Relaxed crystal structures

LaY7O12 (C2/c), relaxed in r2SCAN:
{"group": "C2/c", "cell": {"a": 15.083, "b": 10.706, "c": 10.697, "beta": 134.75}, "sites": [["La", "4a", 0, 0, 0], ["Y", "4b", 0, 0.5, 0], ["Y", "4e", 0, 0.2235, 0.25], ["Y", "4e", 0, 0.7151, 0.25], ["Y", "8f", 0.2194, 0.2513, 0.721], ["Y", "8f", 0.2463, 0.4982, 0.5269], ["O", "8f", 0.0967, 0.3718, 0.4577], ["O", "8f", 0.1067, 0.1333, 0.7555], ["O", "8f", 0.1278, 0.3584, 0.0296], ["O", "8f", 0.1333, 0.1453, 0.2381], ["O", "8f", 0.1407, 0.404, 0.7699], ["O", "8f", 0.1463, 0.107, 0.5146]]}

LaY7N8 (Fm-3m), relaxed in r2SCAN:
{"group": "Fm-3m", "cell": {"a": 9.903}, "sites": [["La", "4a", 0, 0, 0], ["Y", "4b", 0.5, 0.5, 0.5], ["Y", "24d", 0, 0.25, 0.25], ["N", "24e", 0.2553, 0, 0], ["N", "8c", 0.25, 0.25, 0.25]]}

LaY3Hf3N8 (Cmc21), relaxed in r2SCAN:
{"group": "Cmc2_1", "cell": {"a": 3.287, "b": 11.162, "c": 22.628}, "sites": [["La", "4a", 0, 0.5778, 0.25], ["Hf", "4a", 0, 0.1696, 0.8343], ["Y", "4a", 0, 0.9041, 0.8999], ["Hf", "4a", 0, 0.6344, 0.9666], ["Y", "4a", 0, 0.3616, 0.0329], ["Y", "4a", 0, 0.0952, 0.0996], ["Hf", "4a", 0, 0.8347, 0.171], ["N", "4a", 0, 0.0073, 0.9957], ["N", "4a", 0, 0.721, 0.0535], ["N", "4a", 0, 0.2567, 0.9368], ["N", "4a", 0, 0.4518, 0.1291], ["N", "4a", 0, 0.5485, 0.8753], ["N", "4a", 0, 0.2098, 0.1817], ["N", "4a", 0, 0.7903, 0.8179], ["N", "4a", 0, 0.9156, 0.2517]]}

LaY3Hf2Ta2N10 (Amm2), relaxed in r2SCAN:
{"group": "Amm2", "cell": {"a": 13.584, "b": 3.185, "c": 10.92}, "sites": [["La", "2b", 0.5, 0, 0.4738], ["Y", "2a", 0, 0, 0.5129], ["Y", "4c", 0.2488, 0, 0.0003], ["Ta", "4c", 0.3619, 0, 0.7331], ["Hf", "4c", 0.1322, 0, 0.2625], ["N", "2b", 0.5, 0, 0.8028], ["N", "2a", 0, 0, 0.1683], ["N", "4c", 0.3138, 0, 0.3554], ["N", "4c", 0.2077, 0, 0.6505], ["N", "4c", 0.3929, 0, 0.1161], ["N", "4c", 0.1059, 0, 0.8917]]}

LaY3Hf2Ta2N10 (Pm), relaxed in r2SCAN:
{"group": "Pm", "cell": {"a": 3.202, "b": 13.578, "c": 5.712, "beta": 106.78}, "sites": [["La", "1b", 0.4787, 0.5, 0.9471], ["Y", "1a", 0.5093, 0, 0.0268], ["Y", "2c", 0.0011, 0.2482, 0.0017], ["Ta", "2c", 0.7908, 0.3616, 0.4659], ["Hf", "2c", 0.2617, 0.1321, 0.5255], ["N", "1b", 0.8202, 0.5, 0.6037], ["N", "1a", 0.1669, 0, 0.3362], ["N", "2c", 0.3404, 0.313, 0.7125], ["N", "2c", 0.6527, 0.2075, 0.3012], ["N", "2c", 0.1039, 0.3931, 0.2268], ["N", "2c", 0.8909, 0.1057, 0.7827]]}

La2Y5Hf6N15 (C2/m), relaxed in r2SCAN:
{"group": "C2/m", "cell": {"a": 11.14, "b": 3.285, "c": 21.24, "beta": 96.76}, "sites": [["La", "4i", 0.8798, 0, 0.192], ["Y", "4i", 0.3734, 0, 0.0357], ["Y", "4i", 0.4318, 0, 0.3573], ["Y", "2c", 0, 0, 0.5], ["Hf", "4i", 0.1194, 0, 0.108], ["Hf", "4i", 0.152, 0, 0.2848], ["Hf", "4i", 0.7154, 0, 0.4287], ["N", "2a", 0, 0, 0], ["N", "4i", 0.7358, 0, 0.0731], ["N", "4i", 0.4993, 0, 0.1272], ["N", "4i", 0.2193, 0, 0.2011], ["N", "4i", 0.5288, 0, 0.2728], ["N", "4i", 0.7812, 0, 0.338], ["N", "4i", 0.0844, 0, 0.4036], ["N", "4i", 0.3459, 0, 0.4669]]}

LaY2W2N7 (Cmc21), relaxed in r2SCAN:
{"group": "Cmc2_1", "cell": {"a": 19.482, "b": 5.747, "c": 5.709}, "sites": [["La", "4a", 0, 0.7502, 0.03], ["Y", "8b", 0.1894, 0.7051, 0.0335], ["W", "8b", 0.1022, 0.2379, 0.025], ["N", "4a", 0, 0.2, 0.9635], ["N", "8b", 0.0926, 0.4578, 0.2614], ["N", "8b", 0.1095, 0.0356, 0.6909], ["N", "8b", 0.2014, 0.3095, 0.9522]]}

LaY3Hf2Ta2N10 (Pm), relaxed in PBEsol:
{"group": "Pm", "cell": {"a": 3.18, "b": 13.446, "c": 5.67, "beta": 106.66}, "sites": [["La", "1b", 0.4774, 0.5, 0.9466], ["Y", "1a", 0.5114, 0, 0.0288], ["Y", "2c", 0.0003, 0.2485, 0.001], ["Ta", "2c", 0.775, 0.3609, 0.465], ["Hf", "2c", 0.2623, 0.1329, 0.5271], ["N", "1b", 0.8154, 0.5, 0.6045], ["N", "1a", 0.1671, 0, 0.3366], ["N", "2c", 0.3432, 0.3121, 0.7114], ["N", "2c", 0.6504, 0.2075, 0.2994], ["N", "2c", 0.1052, 0.3942, 0.2264], ["N", "2c", 0.8908, 0.1049, 0.7836]]}

LaY3Hf2Ta2N10 (P1), relaxed in r2SCAN:
{"group": "P1", "cell": {"a": 3.199, "b": 13.573, "c": 5.708, "alpha": 89.76, "beta": 106.65, "gamma": 90.07}, "sites": [["La", "1a", 0.4813, 0.5016, 0.9515], ["Y", "1a", 0.511, 0.0017, 0.0294], ["Y", "1a", -0.0035, 0.2485, 0.0047], ["Y", "1a", 0.9951, 0.7552, 0.9791], ["Ta", "1a", 0.7768, 0.3652, 0.4706], ["Ta", "1a", 0.2082, 0.8708, 0.5089], ["Hf", "1a", 0.2617, 0.136, 0.5309], ["Hf", "1a", 0.732, 0.6419, 0.4522], ["N", "1a", 0.8162, 0.4983, 0.6092], ["N", "1a", 0.1636, 0.9994, 0.343], ["N", "1a", 0.3364, 0.3085, 0.71], ["N", "1a", 0.6434, 0.2021, 0.2994], ["N", "1a", 0.1064, 0.3922, 0.2314], ["N", "1a", 0.8848, 0.1045, 0.7893], ["N", "1a", 0.6561, 0.8132, 0.276], ["N", "1a", 0.3497, 0.7064, 0.6881], ["N", "1a", 0.8977, 0.9, 0.7545], ["N", "1a", 0.1065, 0.6128, 0.1993]]}

LaY3Hf2Ta2N10 (P1), relaxed in r2SCAN:
{"group": "P1", "cell": {"a": 5.953, "b": 8.648, "c": 5.865, "alpha": 70.45, "beta": 90.47, "gamma": 70.5}, "sites": [["La", "1a", 0.9131, 0.2217, 0.3851], ["Y", "1a", 0.0834, 0.7756, 0.5584], ["Y", "1a", 0.6348, 0.7899, 0.0892], ["Y", "1a", 0.365, 0.2146, 0.9389], ["Hf", "1a", -0.0032, 0, -0.0138], ["Hf", "1a", 0.5032, -0.0087, 0.5131], ["Ta", "1a", 0.6802, 0.5048, 0.7034], ["Ta", "1a", 0.3163, 0.5095, 0.1939], ["N", "1a", 0.3078, 0.965, 0.2183], ["N", "1a", 0.7751, 0.0191, 0.2873], ["N", "1a", 0.6609, 0.0424, 0.7941], ["N", "1a", 0.2042, 0.9545, 0.7117], ["N", "1a", 0.9442, 0.2872, 0.8516], ["N", "1a", 0.0454, 0.7057, 0.1901], ["N", "1a", 0.741, 0.7087, 0.6984], ["N", "1a", 0.2912, 0.2851, 0.3336], ["N", "1a", 0.5947, 0.5203, 0.3668], ["N", "1a", 0.3906, 0.5052, 0.865]]}

LaY3Hf2Ta2N10 (P1), relaxed in HSEsol:
{"group": "P1", "cell": {"a": 3.171, "b": 13.565, "c": 5.617, "alpha": 90.16, "beta": 106.48, "gamma": 89.93}, "sites": [["La", "1a", 0.0002, -0.0002, -0.0015], ["Y", "1a", 0.0333, 0.495, 0.0697], ["Y", "1a", 0.5157, 0.7462, 0.0392], ["Y", "1a", 0.7884, 0.3615, 0.5776], ["Hf", "1a", 0.2535, 0.1401, 0.5046], ["Hf", "1a", 0.523, 0.2482, 0.0459], ["Ta", "1a", 0.2757, 0.8633, 0.5144], ["Ta", "1a", 0.7831, 0.6297, 0.5576], ["N", "1a", 0.1546, 0.2877, 0.308], ["N", "1a", 0.1644, 0.6973, 0.3381], ["N", "1a", 0.3317, 0.9926, 0.6558], ["N", "1a", 0.3971, 0.6034, 0.8008], ["N", "1a", 0.4385, 0.3887, 0.8769], ["N", "1a", 0.6269, 0.1084, 0.2518], ["N", "1a", 0.6328, 0.887, 0.274], ["N", "1a", 0.6897, 0.5107, 0.3798], ["N", "1a", 0.8664, 0.8049, 0.7514], ["N", "1a", 0.8896, 0.1926, 0.7775]]}

La2Y5Hf6N15 (Cm), relaxed in r2SCAN:
{"group": "Cm", "cell": {"a": 11.14, "b": 3.28, "c": 21.284, "beta": 98.06}, "sites": [["La", "2a", 0, 0, 0], ["La", "2a", 0.2972, 0, 0.5357], ["Hf", "2a", 0.7688, 0, 0.0882], ["Hf", "2a", 0.2723, 0, 0.2311], ["Hf", "2a", 0.5313, 0, 0.451], ["Hf", "2a", 0.5736, 0, 0.6265], ["Hf", "2a", 0.148, 0, 0.7687], ["Hf", "2a", 0.7218, 0, 0.9113], ["Y", "2a", 0.5225, 0, 0.1598], ["Y", "2a", 0.0186, 0, 0.3025], ["Y", "2a", 0.7714, 0, 0.3741], ["Y", "2a", 0.8584, 0, 0.6972], ["Y", "2a", 0.4369, 0, 0.8396], ["N", "2a", 0.661, 0, -0.0005], ["N", "2a", 0.3858, 0, 0.0718], ["N", "2a", 0.1597, 0, 0.1328], ["N", "2a", 0.8862, 0, 0.1997], ["N", "2a", 0.6534, 0, 0.2626], ["N", "2a", 0.3836, 0, 0.3248], ["N", "2a", 0.1362, 0, 0.4062], ["N", "2a", 0.909, 0, 0.4627], ["N", "2a", 0.635, 0, 0.538], ["N", "2a", 0.9478, 0, 0.609], ["N", "2a", 0.206, 0, 0.6712], ["N", "2a", 0.5156, 0, 0.7368], ["N", "2a", 0.7797, 0, 0.7995], ["N", "2a", 0.089, 0, 0.8657], ["N", "2a", 0.3475, 0, 0.9273]]}
